Relaxed structures: Fm-3m MgO(100) on P-4m2 AlInP2(100) [zincblende (110)]

8 cells of MgO(100) on 3 of AlInP2(100), with [001] along [010]; the film is strained by +1.9% and −4.4% in the plane and +1.1% along its normal. The learned potential PET-MAD placed the film on the substrate, for up to three pairs of terminations. DFT then relaxed up to 6 Å on each side of the interface, with the rest of the substrate held and the rest of the film rigid, and the same atoms of each slab alone.

The interface (15 Al, 15 In, 72 Mg, 72 O and 30 P atoms), relaxed in r2SCAN+rVV10:
204
Lattice="3.9996 0 0 0 17.0639 0 0 0 51.2" pbc="T T F"
P 1.995 3.938 6.623
P 1.995 9.625 6.623
P 1.995 15.313 6.623
In 3.994 5.266 7.206
In 3.994 10.954 7.206
In 3.994 16.642 7.206
Al 2.001 2.82 8.712
Al 2.001 8.508 8.712
Al 2.001 14.196 8.712
P 0 1.528 8.761
P 0 7.216 8.761
P 0 12.904 8.761
P 2.001 4.105 10.754
In 0.002 5.67 10.802
P 2.001 9.793 10.754
In 0.002 11.358 10.802
P 2.001 15.481 10.754
In 0.002 17.046 10.802
P 0 1.55 12.77
Al 2 2.844 12.77
P 0 7.238 12.77
Al 2 8.532 12.77
P 0 12.925 12.77
Al 2 14.22 12.77
In 0 0 14.769
P 2 4.138 14.769
In 0 5.688 14.769
P 2 9.826 14.769
In 0 11.376 14.769
P 2 15.514 14.769
P 0 1.55 16.769
Al 2 2.844 16.769
P 0 7.238 16.769
Al 2 8.532 16.769
P 0 12.925 16.769
Al 2 14.22 16.769
In 0 0 18.769
P 2 4.138 18.769
In 0 5.688 18.769
P 2 9.826 18.769
In 0 11.376 18.769
P 2 15.514 18.769
Al 1.999 2.848 20.726
Al 1.998 14.159 20.712
P 3.998 1.55 20.761
P 3.998 7.264 20.758
Al 1.998 8.561 20.84
P 3.998 12.844 20.844
P 1.998 15.584 22.634
P 1.997 4.213 22.653
In 3.998 0.042 22.801
In 3.997 5.791 22.817
In 3.996 11.251 22.896
P 1.996 9.707 22.997
Al 1.997 2.528 24.225
Al 1.997 13.904 24.212
P 3.997 1.474 24.926
P 3.997 12.924 24.878
P 3.994 6.967 24.986
Al 1.994 8.277 25.061
O 1.992 8.884 26.811
Mg 3.991 8.907 27.54
Mg 3.991 0.441 27.629
Mg 1.991 11.178 27.574
Mg 3.991 13.266 27.62
O 1.991 4.658 27.717
Mg 3.99 4.653 27.727
Mg 1.99 6.675 27.657
O 3.991 10.97 27.669
O 1.991 13.221 27.705
O 3.991 15.364 27.693
O 1.991 0.428 27.752
Mg 1.99 2.527 27.796
O 3.99 2.582 27.791
O 3.99 6.851 27.842
Mg 1.991 15.393 27.758
O 3.99 8.95 29.739
Mg 3.99 11.064 29.747
Mg 1.991 0.414 29.836
Mg 3.99 6.82 29.838
O 1.99 6.866 29.841
O 1.991 11.011 29.764
Mg 1.991 13.209 29.795
O 3.991 13.184 29.81
O 1.991 15.332 29.845
Mg 3.99 15.355 29.82
O 3.99 0.409 29.865
Mg 3.99 2.534 29.861
O 1.99 2.556 29.885
Mg 1.99 4.673 29.851
O 3.99 4.697 29.868
Mg 1.991 8.941 29.962
Mg 1.99 11.098 31.944
O 3.99 11.057 31.935
O 1.991 13.188 31.941
Mg 3.99 13.208 31.931
O 1.99 0.405 31.971
Mg 3.99 0.405 31.957
Mg 1.99 2.536 31.969
O 3.99 2.551 31.978
O 1.99 4.696 31.969
Mg 3.99 4.671 31.961
Mg 1.99 6.795 31.968
O 3.99 6.84 31.963
O 1.99 8.952 31.968
Mg 3.99 8.954 31.989
Mg 1.99 15.34 31.952
O 3.99 15.326 31.958
Mg 1.99 0.411 34.08
O 3.99 0.411 34.08
O 1.99 2.544 34.08
Mg 3.99 2.544 34.08
Mg 1.99 4.677 34.08
O 3.99 4.677 34.08
O 1.99 6.81 34.08
Mg 3.99 6.81 34.08
Mg 1.99 8.943 34.08
O 3.99 8.943 34.08
O 1.99 11.076 34.08
Mg 3.99 11.076 34.08
Mg 1.99 13.209 34.08
O 3.99 13.209 34.08
O 1.99 15.342 34.08
Mg 3.99 15.342 34.08
O 1.99 0.411 36.194
Mg 3.99 0.411 36.194
Mg 1.99 2.544 36.194
O 3.99 2.544 36.194
O 1.99 4.677 36.194
Mg 3.99 4.677 36.194
Mg 1.99 6.81 36.194
O 3.99 6.81 36.194
O 1.99 8.943 36.194
Mg 3.99 8.943 36.194
Mg 1.99 11.076 36.194
O 3.99 11.076 36.194
O 1.99 13.209 36.194
Mg 3.99 13.209 36.194
Mg 1.99 15.342 36.194
O 3.99 15.342 36.194
Mg 1.99 0.411 38.309
O 3.99 0.411 38.309
O 1.99 2.544 38.309
Mg 3.99 2.544 38.309
Mg 1.99 4.677 38.309
O 3.99 4.677 38.309
O 1.99 6.81 38.309
Mg 3.99 6.81 38.309
Mg 1.99 8.943 38.309
O 3.99 8.943 38.309
O 1.99 11.076 38.309
Mg 3.99 11.076 38.309
Mg 1.99 13.209 38.309
O 3.99 13.209 38.309
O 1.99 15.342 38.309
Mg 3.99 15.342 38.309
O 1.989 0.41 40.407
Mg 3.989 0.41 40.426
Mg 1.99 2.543 40.426
O 3.989 2.543 40.407
O 1.989 4.676 40.407
Mg 3.989 4.676 40.426
Mg 1.99 6.809 40.426
O 3.989 6.809 40.407
O 1.989 8.942 40.407
Mg 3.989 8.942 40.426
Mg 1.99 11.075 40.426
O 3.989 11.075 40.407
O 1.989 13.208 40.407
Mg 3.989 13.208 40.426
Mg 1.99 15.341 40.426
O 3.989 15.341 40.407
Mg 1.989 0.411 42.536
O 3.988 0.408 42.517
O 1.988 2.541 42.517
Mg 3.989 2.544 42.536
Mg 1.989 4.677 42.536
O 3.988 4.674 42.517
O 1.988 6.807 42.517
Mg 3.989 6.81 42.536
Mg 1.989 8.943 42.536
O 3.988 8.94 42.517
O 1.988 11.073 42.517
Mg 3.989 11.076 42.536
Mg 1.989 13.209 42.536
O 3.988 13.206 42.517
O 1.988 15.339 42.517
Mg 3.989 15.342 42.536
Mg 3.989 0.408 44.641
Mg 1.989 2.541 44.641
Mg 3.989 4.674 44.641
Mg 1.989 6.807 44.641
Mg 3.989 8.94 44.641
Mg 1.989 11.073 44.641
Mg 3.989 13.206 44.641
Mg 1.989 15.339 44.641
O 1.989 0.408 44.654
O 3.989 2.541 44.654
O 1.989 4.674 44.654
O 3.989 6.807 44.654
O 1.989 8.94 44.654
O 3.989 11.073 44.654
O 1.989 13.206 44.654
O 3.989 15.339 44.654

The strained slab of Fm-3m MgO(100) alone (72 Mg and 72 O atoms), relaxed in r2SCAN+rVV10:
144
Lattice="3.9996 0 0 0 17.0639 0 0 0 30.24" pbc="T T F"
O 1.99 0.415 6.625
O 3.989 2.548 6.625
O 1.99 4.681 6.625
O 3.989 6.814 6.625
O 1.99 8.947 6.625
O 3.989 11.08 6.625
O 1.99 13.213 6.625
O 3.99 15.346 6.625
Mg 3.989 0.415 6.664
Mg 1.99 2.548 6.664
Mg 3.989 4.681 6.664
Mg 1.99 6.814 6.664
Mg 3.989 8.947 6.664
Mg 1.99 11.08 6.664
Mg 3.989 13.213 6.664
Mg 1.99 15.346 6.664
Mg 1.99 0.415 8.763
O 3.99 0.415 8.77
O 1.99 2.548 8.77
Mg 3.99 2.548 8.764
Mg 1.99 4.681 8.764
O 3.99 4.681 8.77
O 1.99 6.814 8.77
Mg 3.99 6.814 8.763
Mg 1.99 8.947 8.764
O 3.99 8.947 8.77
O 1.99 11.08 8.77
Mg 3.99 11.08 8.763
Mg 1.99 13.213 8.763
O 3.99 13.213 8.77
O 1.99 15.346 8.77
Mg 3.99 15.346 8.764
O 1.99 0.416 10.887
Mg 3.99 0.416 10.887
Mg 1.99 2.549 10.887
O 3.99 2.549 10.887
O 1.99 4.682 10.887
Mg 3.99 4.682 10.887
Mg 1.99 6.815 10.887
O 3.99 6.815 10.887
O 1.99 8.948 10.887
Mg 3.99 8.948 10.887
Mg 1.99 11.081 10.887
O 3.99 11.081 10.887
O 1.99 13.214 10.887
Mg 3.99 13.213 10.887
Mg 1.99 15.347 10.887
O 3.99 15.347 10.887
Mg 1.99 0.416 13.006
O 3.99 0.416 13.006
O 1.99 2.549 13.006
Mg 3.99 2.549 13.006
Mg 1.99 4.682 13.006
O 3.99 4.682 13.006
O 1.99 6.815 13.006
Mg 3.99 6.815 13.006
Mg 1.99 8.948 13.006
O 3.99 8.948 13.006
O 1.99 11.081 13.006
Mg 3.99 11.081 13.006
Mg 1.99 13.214 13.006
O 3.99 13.214 13.006
O 1.99 15.347 13.006
Mg 3.99 15.347 13.006
O 1.99 0.416 15.12
Mg 3.99 0.416 15.12
Mg 1.99 2.549 15.12
O 3.99 2.549 15.12
O 1.99 4.682 15.12
Mg 3.99 4.682 15.12
Mg 1.99 6.815 15.12
O 3.99 6.815 15.12
O 1.99 8.948 15.12
Mg 3.99 8.948 15.12
Mg 1.99 11.081 15.12
O 3.99 11.081 15.12
O 1.99 13.214 15.12
Mg 3.99 13.214 15.12
Mg 1.99 15.347 15.12
O 3.99 15.347 15.12
Mg 1.99 0.416 17.235
O 3.99 0.416 17.235
O 1.99 2.549 17.235
Mg 3.99 2.549 17.235
Mg 1.99 4.682 17.235
O 3.99 4.682 17.235
O 1.99 6.815 17.235
Mg 3.99 6.815 17.235
Mg 1.99 8.948 17.235
O 3.99 8.948 17.235
O 1.99 11.081 17.235
Mg 3.99 11.081 17.235
Mg 1.99 13.214 17.235
O 3.99 13.214 17.235
O 1.99 15.347 17.235
Mg 3.99 15.347 17.235
O 1.989 0.414 19.333
O 3.989 2.547 19.333
O 1.989 4.68 19.333
O 3.989 6.813 19.333
O 1.989 8.946 19.333
O 3.989 11.079 19.333
O 1.989 13.212 19.333
O 3.989 15.345 19.333
Mg 3.989 0.415 19.352
Mg 1.989 2.548 19.352
Mg 3.989 4.681 19.352
Mg 1.989 6.814 19.352
Mg 3.989 8.947 19.352
Mg 1.989 11.08 19.352
Mg 3.989 13.212 19.352
Mg 1.989 15.345 19.352
O 3.988 0.413 21.443
O 1.988 2.546 21.443
O 3.988 4.679 21.443
O 1.988 6.812 21.443
O 3.988 8.945 21.443
O 1.988 11.078 21.443
O 3.988 13.211 21.443
O 1.988 15.344 21.443
Mg 1.988 0.415 21.462
Mg 3.988 2.548 21.462
Mg 1.988 4.681 21.462
Mg 3.988 6.814 21.462
Mg 1.988 8.947 21.462
Mg 3.988 11.08 21.462
Mg 1.988 13.213 21.462
Mg 3.988 15.346 21.462
O 1.989 0.412 23.581
Mg 3.988 0.413 23.567
Mg 1.989 2.546 23.567
O 3.989 2.545 23.581
O 1.989 4.678 23.581
Mg 3.988 4.679 23.567
Mg 1.989 6.812 23.567
O 3.989 6.811 23.581
O 1.989 8.944 23.581
Mg 3.988 8.945 23.567
Mg 1.989 11.078 23.567
O 3.989 11.077 23.581
O 1.989 13.21 23.581
Mg 3.988 13.211 23.567
Mg 1.989 15.344 23.567
O 3.989 15.343 23.581

The interface (15 Al, 15 In, 72 Mg, 72 O and 30 P atoms), relaxed in r2SCAN+rVV10:
204
Lattice="3.9996 0 0 0 17.0639 0 0 0 51.2" pbc="T T F"
P 3.997 1.447 6.527
P 3.997 7.135 6.527
P 3.997 12.823 6.527
Al 1.998 2.474 7.201
Al 1.998 8.162 7.201
Al 1.998 13.85 7.201
In 0.002 0.021 8.652
In 0.002 5.709 8.652
In 0.002 11.397 8.652
P 2 4.163 8.819
P 2 9.851 8.819
P 2 15.539 8.819
P 0.001 1.526 10.739
P 0.001 7.214 10.739
P 0.001 12.902 10.739
Al 2.001 2.829 10.796
Al 2.001 8.517 10.796
Al 2.001 14.204 10.796
In 0 0 12.768
P 2 4.138 12.768
In 0 5.688 12.768
P 2 9.826 12.768
In 0 11.376 12.768
P 2 15.514 12.768
P 0 1.55 14.767
Al 2 2.844 14.767
P 0 7.238 14.767
Al 2 8.532 14.767
P 0 12.925 14.767
Al 2 14.22 14.767
In 0 0 16.767
P 2 4.138 16.767
In 0 5.688 16.767
P 2 9.826 16.767
In 0 11.376 16.767
P 2 15.514 16.767
P 0 1.55 18.767
Al 2 2.844 18.767
P 0 7.238 18.767
Al 2 8.532 18.767
P 0 12.925 18.767
Al 2 14.22 18.767
In 3.999 0.01 20.749
P 1.999 4.176 20.728
In 3.999 11.342 20.746
In 3.999 5.728 20.835
P 1.999 9.773 20.804
P 1.999 15.519 20.751
P 3.997 1.625 22.719
P 3.999 12.967 22.744
Al 1.997 2.949 22.761
Al 1.998 8.47 22.847
Al 1.999 14.26 22.776
P 3.997 7.167 22.959
In 3.998 11.056 24.325
In 3.998 16.795 24.305
P 1.998 9.723 24.849
P 1.998 15.413 24.838
P 1.995 3.9 24.875
In 3.994 5.417 24.889
O 3.989 5.945 27.141
Mg 3.989 8.154 27.648
O 3.988 1.691 27.724
Mg 3.988 3.752 27.7
Mg 1.989 5.946 27.661
O 1.989 8.04 27.735
O 3.989 10.245 27.721
Mg 1.989 10.253 27.669
O 1.989 12.377 27.705
Mg 1.989 14.524 27.658
Mg 1.988 1.694 27.753
O 1.988 3.856 27.842
Mg 3.989 12.406 27.791
O 3.989 14.513 27.772
Mg 3.988 16.619 27.823
O 1.988 16.667 27.795
O 1.989 5.973 29.794
O 3.989 8.05 29.822
Mg 1.989 8.101 29.807
O 1.989 10.22 29.848
Mg 3.989 10.233 29.83
O 1.988 1.716 29.89
Mg 3.988 1.702 29.874
Mg 1.988 3.838 29.862
O 3.988 3.882 29.868
Mg 1.989 12.376 29.851
O 3.988 12.359 29.871
O 1.989 14.498 29.886
Mg 3.988 14.502 29.862
Mg 1.988 16.625 29.882
O 3.988 16.645 29.904
Mg 3.989 5.968 29.961
Mg 1.988 1.698 31.99
O 3.988 1.718 31.995
Mg 3.988 3.825 31.995
O 1.988 3.857 31.991
Mg 1.988 5.976 32.009
O 3.988 5.974 31.992
O 1.988 8.087 31.972
Mg 3.988 8.119 31.979
Mg 1.988 10.236 31.969
O 3.988 10.219 31.975
O 1.988 12.356 31.988
Mg 3.988 12.366 31.983
Mg 1.988 14.495 31.986
O 3.988 14.496 31.997
O 1.988 16.639 32.002
Mg 3.988 16.627 31.996
O 1.988 1.703 34.109
Mg 3.988 1.703 34.109
Mg 1.988 3.836 34.109
O 3.988 3.836 34.109
O 1.988 5.969 34.109
Mg 3.988 5.969 34.109
Mg 1.988 8.102 34.109
O 3.988 8.102 34.109
O 1.988 10.235 34.109
Mg 3.988 10.235 34.109
Mg 1.988 12.368 34.109
O 3.988 12.368 34.109
O 1.988 14.501 34.109
Mg 3.988 14.501 34.109
Mg 1.988 16.634 34.109
O 3.988 16.634 34.109
Mg 1.988 1.703 36.224
O 3.988 1.703 36.224
O 1.988 3.836 36.224
Mg 3.988 3.836 36.224
Mg 1.988 5.969 36.224
O 3.988 5.969 36.224
O 1.988 8.102 36.224
Mg 3.988 8.102 36.224
Mg 1.988 10.235 36.224
O 3.988 10.235 36.224
O 1.988 12.368 36.224
Mg 3.988 12.368 36.224
Mg 1.988 14.501 36.224
O 3.988 14.501 36.224
O 1.988 16.634 36.224
Mg 3.988 16.634 36.224
O 1.988 1.703 38.338
Mg 3.988 1.703 38.338
Mg 1.988 3.836 38.338
O 3.988 3.836 38.338
O 1.988 5.969 38.338
Mg 3.988 5.969 38.338
Mg 1.988 8.102 38.338
O 3.988 8.102 38.338
O 1.988 10.235 38.338
Mg 3.988 10.235 38.338
Mg 1.988 12.368 38.338
O 3.988 12.368 38.338
O 1.988 14.501 38.338
Mg 3.988 14.501 38.338
Mg 1.988 16.634 38.338
O 3.988 16.634 38.338
O 3.987 1.701 40.437
O 1.987 3.834 40.437
O 3.987 5.967 40.437
O 1.987 8.1 40.437
O 3.987 10.233 40.437
O 1.987 12.366 40.437
O 3.987 14.499 40.437
O 1.987 16.632 40.437
Mg 1.988 1.701 40.456
Mg 3.987 3.834 40.456
Mg 1.988 5.968 40.456
Mg 3.987 8.101 40.456
Mg 1.988 10.233 40.456
Mg 3.987 12.367 40.456
Mg 1.988 14.499 40.456
Mg 3.987 16.632 40.456
O 1.986 1.7 42.546
O 3.986 3.833 42.546
O 1.986 5.966 42.546
O 3.986 8.099 42.546
O 1.986 10.232 42.546
O 3.986 12.365 42.546
O 1.986 14.498 42.546
O 3.986 16.631 42.546
Mg 3.986 1.702 42.566
Mg 1.987 3.835 42.566
Mg 3.986 5.968 42.566
Mg 1.987 8.101 42.566
Mg 3.986 10.234 42.566
Mg 1.987 12.367 42.566
Mg 3.986 14.5 42.566
Mg 1.987 16.633 42.566
Mg 1.987 1.7 44.67
O 3.987 1.699 44.684
O 1.987 3.832 44.684
Mg 3.987 3.833 44.67
Mg 1.987 5.966 44.67
O 3.987 5.965 44.684
O 1.987 8.098 44.684
Mg 3.987 8.099 44.67
Mg 1.987 10.232 44.67
O 3.987 10.231 44.684
O 1.987 12.364 44.684
Mg 3.987 12.365 44.67
Mg 1.987 14.498 44.67
O 3.987 14.497 44.684
O 1.987 16.63 44.684
Mg 3.987 16.631 44.67
